Relaxed point defects in PbTiO3 (P4mm)

Each is one defect in a periodic cell, named by the atoms that it adds and removes. Nearby atoms may have rearranged, and its site needn't be the most stable one. Unless it was free, the lattice is the bulk crystal's, which may come from another functional.

Pb in place of one O atom (O35Pb13Ti12, charge +2), loosely relaxed in r2SCAN+rVV10:
60
Lattice="-3.875 -7.7499 -4.2124 3.875 -7.7499 4.2124 -7.7499 3.875 4.2124" pbc="T T T"
O -3.859 -5.86 -2.757
Ti -5.773 -5.822 -2.34
Pb -1.954 -5.501 -0.605
O -1.88 -9.62 -0.49
O -5.737 -5.747 -0.532
O -1.98 -1.994 -0.413
Pb -7.594 -4.066 -0.183
Pb -0.102 -11.593 -0.103
Pb -4.028 -7.865 -0.086
Pb -4.157 -3.618 0.021
Ti -9.732 -2.191 1.122
O -9.697 -3.979 1.352
O -1.929 -11.608 1.548
O -3.864 -9.65 1.494
O -5.806 -7.694 1.486
O -7.779 -1.985 1.471
O 0 -9.689 1.584
O -1.931 -7.69 1.613
O -7.742 -5.802 1.553
O -5.839 -3.86 1.596
O -3.929 -1.929 1.646
O -0.01 -1.935 1.62
O -5.858 -0.023 1.638
O -1.938 0.007 1.6
Ti -5.884 -9.688 1.721
O -3.869 -5.799 1.748
O -0.043 -5.772 1.722
Ti -1.972 -9.619 1.863
Ti -9.637 -5.813 1.932
Ti -5.759 -5.835 1.944
O -1.966 -3.839 1.993
Ti -1.983 -2.004 1.972
Ti -5.944 -1.908 1.998
Ti -1.949 -5.79 2.169
O -5.757 -9.455 3.525
O -1.927 -9.713 3.674
O -5.878 -5.815 3.748
O 1.931 -5.826 3.736
O -5.87 1.825 3.724
O -5.921 -1.917 3.787
O -1.918 -1.803 3.803
Pb 3.61 -7.912 4.043
O -1.972 -5.861 3.971
Pb -3.886 0.004 4.132
Pb -0.031 -7.754 4.249
Pb -3.843 -7.728 4.167
Pb -7.631 -4.045 4.223
Pb -3.952 -3.93 4.209
Pb 0.02 -3.907 4.171
Pb -7.502 0.212 4.256
O -5.846 -3.895 5.841
O -1.937 -3.867 5.837
O -3.909 -1.916 5.776
O -5.807 0.011 5.844
O -5.82 -7.813 5.876
O -3.92 -5.8 5.874
O 0 -5.808 5.87
Ti -1.94 -5.791 6.108
Ti -5.889 -1.984 6.148
Ti -5.835 -5.958 6.187

Pb in place of one O atom (O35Pb13Ti12, charge +4), loosely relaxed in r2SCAN+rVV10:
60
Lattice="-3.875 -7.7499 -4.2124 3.875 -7.7499 4.2124 -7.7499 3.875 4.2124" pbc="T T T"
O -3.796 -5.817 -2.635
Ti -5.768 -5.812 -2.308
O -1.883 -9.645 -0.502
O -5.641 -5.754 -0.507
Pb -2.779 -5.617 -0.455
O -1.965 -1.979 -0.432
Pb -4.176 -8.159 -0.235
Pb -7.667 -4.055 -0.15
Pb -4.297 -3.329 -0.158
Ti -9.596 -1.98 1.189
O -3.876 -9.687 1.453
O -5.789 -7.762 1.476
O -7.729 -5.809 1.523
O -5.823 -3.827 1.531
O -1.905 -11.61 1.575
O 0.008 -9.686 1.577
O -1.92 -7.672 1.574
O -1.921 -3.941 1.647
O -9.666 -3.842 1.56
O -7.778 -1.917 1.626
O -3.925 -1.928 1.601
O -0.017 -1.943 1.65
O -1.908 -0.03 1.644
O -3.789 -5.81 1.676
O -0.016 -5.809 1.691
O -5.833 -0.008 1.691
Ti -5.895 -9.754 1.756
Ti -1.986 -9.564 1.763
Ti -5.733 -5.84 1.85
Ti -9.647 -5.773 1.896
Ti -1.994 -2.061 1.88
Ti -5.907 -1.906 2.045
Ti -1.865 -5.822 2.207
O -5.703 -9.633 3.613
O -1.982 -9.614 3.616
O -5.816 -5.796 3.644
O -1.957 -1.982 3.736
O 1.942 -5.842 3.772
O -5.843 -1.961 3.816
O -5.875 1.915 3.791
O -1.907 -5.857 3.962
Pb 3.73 -7.876 4.141
Pb -3.792 -7.652 4.146
Pb -7.83 -7.643 4.106
Pb 0.077 -3.955 4.215
Pb -7.637 -3.946 4.192
Pb -3.985 -3.931 4.193
Pb -3.931 0.008 4.177
Pb 0.041 -7.676 4.289
Pb -7.631 0.053 4.262
O -5.811 -7.796 5.812
O -5.815 -3.902 5.83
O -3.883 -1.942 5.831
O -5.806 -0.002 5.839
O -3.898 -5.81 5.851
O 0.023 -5.813 5.935
O -1.926 -3.879 5.858
Ti -5.818 -5.889 6.184
Ti -1.96 -5.819 6.195
Ti -5.834 -1.963 6.181

Pb in place of one O atom (O35Pb13Ti12, charge -2), loosely relaxed in r2SCAN+rVV10:
60
Lattice="-3.875 -7.7499 -4.2124 3.875 -7.7499 4.2124 -7.7499 3.875 4.2124" pbc="T T T"
O -3.925 -5.835 -2.925
Ti -5.777 -5.822 -2.4
O -5.644 -5.787 -0.575
O -1.905 -9.513 -0.549
O -1.962 -2.065 -0.497
Pb -2.062 -5.778 -0.422
Pb -4.055 -7.887 -0.304
Pb -7.625 -4.036 -0.151
Pb -4.036 -3.682 -0.244
O -9.73 -3.927 1.307
Ti -9.741 -2.056 1.287
O -3.867 -9.63 1.514
O -5.842 -7.693 1.518
O -7.75 -5.771 1.543
O -7.748 -2 1.455
O -1.948 -11.609 1.563
O -0.042 -9.714 1.648
O -5.807 -3.902 1.602
O -3.897 -1.951 1.607
O -0.032 -1.92 1.636
O -5.824 -0.018 1.638
O -1.943 -0.019 1.589
Ti -5.86 -9.667 1.775
Ti -1.987 -9.584 1.941
Ti -9.677 -5.809 1.853
O 0.021 -5.732 1.851
Ti -5.904 -1.948 1.861
O -1.865 -7.736 1.954
Ti -5.708 -5.82 1.973
O -3.873 -5.82 2.022
O -1.92 -3.851 1.99
Ti -2.016 -2.03 1.983
Ti -1.88 -5.8 2.179
O -5.719 -9.464 3.569
O -5.945 -1.946 3.699
O -5.794 1.891 3.732
O -2.033 -9.697 3.77
O -5.889 -5.824 3.797
O 1.873 -5.835 3.782
O -2.101 -1.915 3.819
O -1.922 -5.782 4.036
Pb 3.695 -7.969 4.051
Pb -3.844 -7.714 4.074
Pb -7.825 -7.631 4.097
Pb -7.674 -3.917 4.061
Pb -7.655 0.024 4.122
Pb -0.019 -7.78 4.219
Pb -3.928 -3.887 4.171
Pb 0.013 -3.893 4.209
Pb -3.927 0.005 4.177
O -5.848 -7.725 5.669
O -3.906 -1.92 5.833
O -3.894 -5.781 5.883
O 0.013 -5.808 5.876
O -5.831 -3.864 5.872
O -1.914 -3.844 5.886
O -5.764 0.011 5.873
Ti -5.843 -5.9 6.066
Ti -1.935 -5.808 6.118
Ti -5.859 -1.969 6.205

Pb in place of one O atom (O35Pb13Ti12, charge +3, atomic moments summing to 0.8 μB), loosely relaxed in r2SCAN+rVV10:
60
Lattice="-3.875 -7.7499 -4.2124 3.875 -7.7499 4.2124 -7.7499 3.875 4.2124" pbc="T T T"
O -3.841 -5.858 -2.693
Ti -5.771 -5.833 -2.349
Pb -1.975 -5.16 -0.65
O -1.883 -9.652 -0.454
O -5.782 -5.751 -0.537
O -1.964 -1.986 -0.443
Pb -7.657 -4.111 -0.189
Pb -0.08 -11.569 -0.084
Pb -3.968 -7.802 -0.051
Pb -4.271 -3.576 0.012
Ti -9.722 -2.201 1.112
O -3.87 -9.667 1.481
O -5.795 -7.723 1.49
O -9.681 -3.972 1.477
O -1.927 -11.62 1.564
O -0.013 -9.684 1.594
O -1.952 -7.704 1.601
O -7.738 -5.827 1.568
O -5.86 -3.865 1.597
O -7.831 -1.953 1.601
O -3.936 -1.946 1.639
O 0.004 -1.949 1.623
O -1.939 -0.019 1.592
Ti -5.873 -9.71 1.703
O -3.85 -5.807 1.66
O -0.052 -5.809 1.679
O -5.867 -0.027 1.661
Ti -1.992 -9.636 1.858
Ti -5.771 -5.845 1.941
O -1.949 -3.886 1.874
Ti -9.633 -5.811 1.976
Ti -1.977 -2.022 1.965
Ti -5.954 -1.906 2.018
Ti -1.947 -5.812 2.165
O -5.748 -9.555 3.534
O -1.976 -9.714 3.685
O -5.84 -5.832 3.733
O 1.929 -5.848 3.737
O -5.835 1.872 3.721
O -5.894 -1.923 3.8
O -1.94 -1.873 3.779
O -1.976 -5.891 3.933
Pb 3.637 -7.917 4.073
Pb -3.844 -0.002 4.136
Pb -3.857 -7.726 4.179
Pb -3.974 -3.904 4.192
Pb 0.044 -3.897 4.169
Pb -0.015 -7.766 4.263
Pb -7.689 -3.966 4.257
Pb -7.393 0.233 4.25
O -5.835 -7.803 5.823
O -5.835 -3.904 5.834
O -1.93 -3.883 5.798
O -3.9 -1.94 5.779
O -3.914 -5.81 5.867
O -0.001 -5.821 5.855
O -5.803 -0.001 5.859
Ti -1.94 -5.79 6.092
Ti -5.842 -5.89 6.169
Ti -5.867 -1.976 6.156

Pb in place of one O atom (O35Pb13Ti12, charge -1, atomic moments summing to 0.7 μB), relaxed in r2SCAN+rVV10:
60
Lattice="-3.875 -7.7499 -4.2124 3.875 -7.7499 4.2124 -7.7499 3.875 4.2124" pbc="T T T"
O -3.905 -5.837 -2.891
Ti -5.783 -5.821 -2.376
O -5.658 -5.774 -0.558
O -1.896 -9.518 -0.543
O -1.962 -2.064 -0.474
Pb -2.021 -5.751 -0.45
Pb -4.065 -7.909 -0.234
Pb -7.604 -4.021 -0.151
Pb -4.036 -3.666 -0.202
Ti -9.755 -2.074 1.234
O -9.729 -3.934 1.297
O -3.867 -9.633 1.482
O -5.823 -7.693 1.501
O -7.75 -5.786 1.544
O -7.768 -1.986 1.478
O -1.943 -11.616 1.561
O -0.036 -9.712 1.648
O -5.829 -3.889 1.619
O -3.908 -1.937 1.629
O -0.028 -1.925 1.628
O -5.836 -0.019 1.63
O -1.927 -0.011 1.596
Ti -5.864 -9.68 1.757
O 0.004 -5.751 1.838
Ti -1.987 -9.596 1.935
O -1.887 -7.741 1.929
Ti -9.664 -5.795 1.861
O -3.866 -5.815 1.936
Ti -5.92 -1.945 1.906
Ti -5.715 -5.821 1.958
O -1.93 -3.849 1.983
Ti -2.016 -2.03 1.959
Ti -1.908 -5.814 2.176
O -5.698 -9.462 3.554
O -5.932 -1.93 3.727
O -5.845 1.842 3.734
O -2.049 -9.717 3.753
O -5.865 -5.815 3.78
O 1.894 -5.828 3.772
O -2.002 -1.859 3.807
Pb 3.668 -7.949 4.043
O -1.922 -5.78 4.029
Pb -3.849 -7.727 4.087
Pb -7.839 -7.641 4.099
Pb -7.672 -3.963 4.088
Pb -0.031 -7.769 4.232
Pb -3.948 -3.907 4.187
Pb 0.009 -3.911 4.189
Pb -3.924 -0.001 4.166
Pb -7.614 0.099 4.193
O -5.84 -7.722 5.666
O -3.901 -1.908 5.814
O -3.895 -5.775 5.879
O 0.013 -5.817 5.883
O -5.818 -3.868 5.872
O -1.913 -3.849 5.886
O -5.793 0.015 5.855
Ti -5.841 -5.915 6.083
Ti -1.944 -5.81 6.115
Ti -5.871 -1.973 6.187

Pb in place of one Ti atom (O36Pb13Ti11, charge -2), loosely relaxed in r2SCAN+rVV10:
60
Lattice="-3.875 -7.7499 -4.2124 3.875 -7.7499 4.2124 -7.7499 3.875 4.2124" pbc="T T T"
O -4.01 -5.823 -2.79
Ti -5.803 -5.832 -2.271
O -1.948 -2.02 -0.565
O -1.952 -9.6 -0.501
O -5.71 -5.847 -0.47
Pb -7.743 -3.911 -0.116
Pb -3.821 -3.842 -0.008
Pb -3.859 -7.708 0.089
O -2.329 -5.854 0.114
O -7.472 -1.976 1.161
O -9.708 -4.082 1.317
O -0.011 -9.628 1.51
O -7.777 -5.846 1.514
O -5.749 -3.9 1.518
O -5.759 -0.009 1.484
O -1.939 -11.635 1.571
O -5.85 -7.748 1.633
O -0.003 -5.781 1.612
O -0.02 -2.002 1.559
O -3.819 -1.932 1.599
O -1.942 -0.014 1.581
O -3.871 -9.691 1.691
O -1.937 -7.786 1.79
O -1.975 -3.839 1.758
Ti -5.76 -1.941 1.842
Ti -5.825 -9.691 1.873
Ti -1.901 -9.708 1.927
Ti -9.69 -5.834 1.918
Ti -5.829 -5.778 1.941
Ti -1.906 -5.792 1.93
O -3.959 -5.884 1.997
Ti -1.912 -1.918 1.982
Pb -9.561 -1.914 2.107
O -5.93 -9.731 3.629
O -5.901 -1.912 3.642
O -5.904 1.767 3.605
O -1.684 -9.769 3.681
O 1.893 -5.806 3.663
O -6.006 -5.591 3.709
O -1.883 -5.792 3.831
O -1.903 -1.89 3.77
Pb -3.813 -7.71 4.044
Pb -7.735 -7.8 4.135
Pb 0.017 -7.753 4.14
Pb -3.854 -3.91 4.109
Pb -7.741 -3.904 4.203
Pb -0.001 -3.922 4.207
Pb -3.893 0.011 4.17
Pb -7.697 0.084 4.188
O -5.823 -7.534 5.477
O -3.881 -5.762 5.701
O -3.905 -1.932 5.731
O -5.831 -0.013 5.74
O 0.016 -5.797 5.814
O -1.926 -3.879 5.78
O -5.847 -3.831 5.752
Ti -1.948 -5.84 6.021
Ti -5.821 -5.78 6.055
Ti -5.818 -1.939 6.097
Pb -3.852 -3.844 8.353

Pb in place of one Ti atom (O36Pb13Ti11, charge -1, atomic moments summing to 0.9 μB), loosely relaxed in r2SCAN+rVV10:
60
Lattice="-3.875 -7.7499 -4.2124 3.875 -7.7499 4.2124 -7.7499 3.875 4.2124" pbc="T T T"
O -4.003 -5.817 -2.785
Ti -5.826 -5.826 -2.285
O -1.935 -9.636 -0.503
O -5.754 -5.831 -0.49
O -1.933 -2 -0.547
O -2.156 -5.835 -0.07
Pb -7.724 -3.901 -0.095
Pb -3.837 -3.866 0.013
Pb -3.853 -7.7 0.07
O -7.563 -1.961 1.306
O -9.708 -4.038 1.381
O -0.009 -9.649 1.533
O -7.767 -5.832 1.534
O -5.775 -3.89 1.545
O -5.784 -0.003 1.506
O -1.953 -11.63 1.567
O -3.87 -9.682 1.639
O -5.844 -7.748 1.614
O -0.001 -5.786 1.614
O -0.017 -1.995 1.57
O -3.841 -1.931 1.593
O -1.945 -0.015 1.574
O -1.934 -7.776 1.711
O -1.975 -3.851 1.704
O -3.925 -5.86 1.798
Ti -5.813 -9.688 1.883
Ti -1.915 -9.706 1.932
Ti -9.687 -5.838 1.921
Ti -5.829 -5.788 1.936
Ti -1.909 -5.798 1.923
Ti -5.762 -1.938 1.883
Pb -9.629 -1.923 2.012
Ti -1.915 -1.92 1.969
O -5.88 -9.73 3.645
O -5.877 1.822 3.639
O -1.798 -9.742 3.699
O 1.896 -5.813 3.676
O -5.926 -5.671 3.709
O -5.863 -1.917 3.673
O -1.904 -5.807 3.767
O -1.924 -1.901 3.754
Pb -7.759 -7.76 4.135
Pb -3.815 -7.715 4.081
Pb -3.843 -3.889 4.139
Pb 0.012 -7.753 4.151
Pb -7.74 -3.899 4.218
Pb 0.002 -3.897 4.195
Pb -3.871 0.004 4.18
Pb -7.717 0.057 4.209
O -5.814 -7.588 5.554
O -3.877 -5.772 5.721
O 0.003 -5.807 5.796
O -1.923 -3.88 5.766
O -5.841 -3.847 5.766
O -3.895 -1.943 5.754
O -5.819 -0.011 5.759
Ti -5.816 -5.783 6.082
Ti -1.952 -5.833 6.067
Ti -5.812 -1.939 6.111
Pb -3.876 -3.87 8.343
